Relaxed structures: Cs2PdH2

One point defect at a time was put into Cs2PdH2: H vacancy; Pd vacancy; Cs vacancy. The perfect cell has 25 atoms. Its lattice was held, and the atoms relaxed.

Cs2PdH2 (I4/mmm), relaxed in r2SCAN:
{"group": "I4/mmm", "cell": {"a": 4.496, "c": 13.365}, "sites": [["Cs", "4e", 0, 0, 0.3621], ["H", "4e", 0, 0, 0.1264], ["Pd", "2a", 0, 0, 0]]}

Cs2PdH2 (I4/mmm), relaxed in r2SCAN+D3(BJ)-ATM:
{"group": "I4/mmm", "cell": {"a": 4.453, "c": 13.241}, "sites": [["Cs", "4e", 0, 0, 0.361], ["H", "4e", 0, 0, 0.1273], ["Pd", "2a", 0, 0, 0]]}

A neutral H vacancy in Cs2PdH2 (I4/mmm), 25-atom cell, spin-polarized, relaxed in r2SCAN:
{"group": "I4", "cell": {"a": 10.053, "c": 13.365}, "sites": [["Cs", "2a", 0, 0, 0.2373], ["Cs", "2a", 0, 0, 0.9626], ["Cs", "8c", 0.1004, 0.701, 0.738], ["Cs", "8c", 0.101, 0.6956, 0.4622], ["H", "2a", 0, 0, 0.7265], ["H", "8c", 0.0993, 0.6995, 0.2262], ["H", "8c", 0.1018, 0.7008, 0.9735], ["Pd", "2a", 0, 0, 0.6024], ["Pd", "8c", 0.1005, 0.7, 0.0999]]}

A neutral H vacancy in Cs2PdH2 (I4/mmm), 25-atom cell, spin-polarized, relaxed in PBEsol:
{"group": "I4", "cell": {"a": 9.841, "c": 13.151}, "sites": [["Cs", "2a", 0, 0, 0.2371], ["Cs", "2a", 0, 0, 0.9625], ["Cs", "8c", 0.1005, 0.701, 0.738], ["Cs", "8c", 0.1007, 0.6963, 0.4624], ["H", "2a", 0, 0, 0.7274], ["H", "8c", 0.0993, 0.6994, 0.2277], ["H", "8c", 0.1015, 0.7006, 0.9719], ["Pd", "2a", 0, 0, 0.6018], ["Pd", "8c", 0.1004, 0.6999, 0.0998]]}

A neutral H vacancy in Cs2PdH2 (I4/mmm), 25-atom cell, spin-polarized, relaxed in r2SCAN+D3(BJ)-ATM:
{"group": "I4", "cell": {"a": 9.958, "c": 13.241}, "sites": [["Cs", "2a", 0, 0, 0.2393], ["Cs", "2a", 0, 0, 0.9619], ["Cs", "8c", 0.1003, 0.7012, 0.7389], ["Cs", "8c", 0.1005, 0.6963, 0.4613], ["H", "2a", 0, 0, 0.725], ["H", "8c", 0.0991, 0.6996, 0.2275], ["H", "8c", 0.1016, 0.7008, 0.9728], ["Pd", "2a", 0, 0, 0.5996], ["Pd", "8c", 0.1003, 0.7001, 0.1001]]}

A neutral Pd vacancy in Cs2PdH2 (I4/mmm), 25-atom cell, relaxed in r2SCAN:
{"group": "I4/m", "cell": {"a": 10.053, "c": 13.365}, "sites": [["Cs", "4e", 0, 0, 0.3671], ["Cs", "16i", 0.1011, 0.7044, 0.1401], ["H", "4e", 0, 0, 0.1515], ["H", "16i", 0.1011, 0.6939, 0.3738], ["Pd", "8h", 0.1008, 0.6934, 0.5]]}

A neutral Pd vacancy in Cs2PdH2 (I4/mmm), 25-atom cell, relaxed in PBEsol:
{"group": "I4/m", "cell": {"a": 9.841, "c": 13.151}, "sites": [["Cs", "4e", 0, 0, 0.3669], ["Cs", "16i", 0.1011, 0.7052, 0.14], ["H", "4e", 0, 0, 0.1512], ["H", "16i", 0.1003, 0.6937, 0.3722], ["Pd", "8h", 0.0996, 0.693, 0.5]]}

A neutral Pd vacancy in Cs2PdH2 (I4/mmm), 25-atom cell, relaxed in r2SCAN+D3(BJ)-ATM:
{"group": "I4/m", "cell": {"a": 9.958, "c": 13.241}, "sites": [["Cs", "4e", 0, 0, 0.366], ["Cs", "16i", 0.1008, 0.7052, 0.1408], ["H", "4e", 0, 0, 0.1491], ["H", "16i", 0.1003, 0.6942, 0.3728], ["Pd", "8h", 0.0999, 0.6937, 0.5]]}

A neutral Cs vacancy in Cs2PdH2 (I4/mmm), 25-atom cell, relaxed in r2SCAN:
{"group": "I4", "cell": {"a": 10.053, "c": 13.365}, "sites": [["Cs", "2a", 0, 0, 0.0938], ["Cs", "8c", 0.1075, 0.7098, 0.7374], ["Cs", "8c", 0.1084, 0.7107, 0.4512], ["H", "2a", 0, 0, 0.4695], ["H", "2a", 0, 0, 0.7214], ["H", "8c", 0.0932, 0.6806, 0.9683], ["H", "8c", 0.0938, 0.6824, 0.2197], ["Pd", "2a", 0, 0, 0.5954], ["Pd", "8c", 0.0926, 0.6789, 0.094]]}

A neutral Cs vacancy in Cs2PdH2 (I4/mmm), 25-atom cell, relaxed in PBEsol:
{"group": "I4", "cell": {"a": 9.841, "c": 13.151}, "sites": [["Cs", "2a", 0, 0, 0.094], ["Cs", "8c", 0.1082, 0.7107, 0.7372], ["Cs", "8c", 0.1091, 0.7114, 0.4514], ["H", "2a", 0, 0, 0.4675], ["H", "2a", 0, 0, 0.7225], ["H", "8c", 0.092, 0.6797, 0.9667], ["H", "8c", 0.0924, 0.6813, 0.2214], ["Pd", "2a", 0, 0, 0.595], ["Pd", "8c", 0.0907, 0.6776, 0.0941]]}

A neutral Cs vacancy in Cs2PdH2 (I4/mmm), 25-atom cell, relaxed in r2SCAN+D3(BJ)-ATM:
{"group": "I4", "cell": {"a": 9.958, "c": 13.241}, "sites": [["Cs", "2a", 0, 0, 0.094], ["Cs", "8c", 0.108, 0.7106, 0.7383], ["Cs", "8c", 0.1083, 0.7109, 0.4502], ["H", "2a", 0, 0, 0.4676], ["H", "2a", 0, 0, 0.7217], ["H", "8c", 0.0927, 0.6817, 0.9675], ["H", "8c", 0.0928, 0.6823, 0.2209], ["Pd", "2a", 0, 0, 0.5946], ["Pd", "8c", 0.0918, 0.6792, 0.0942]]}
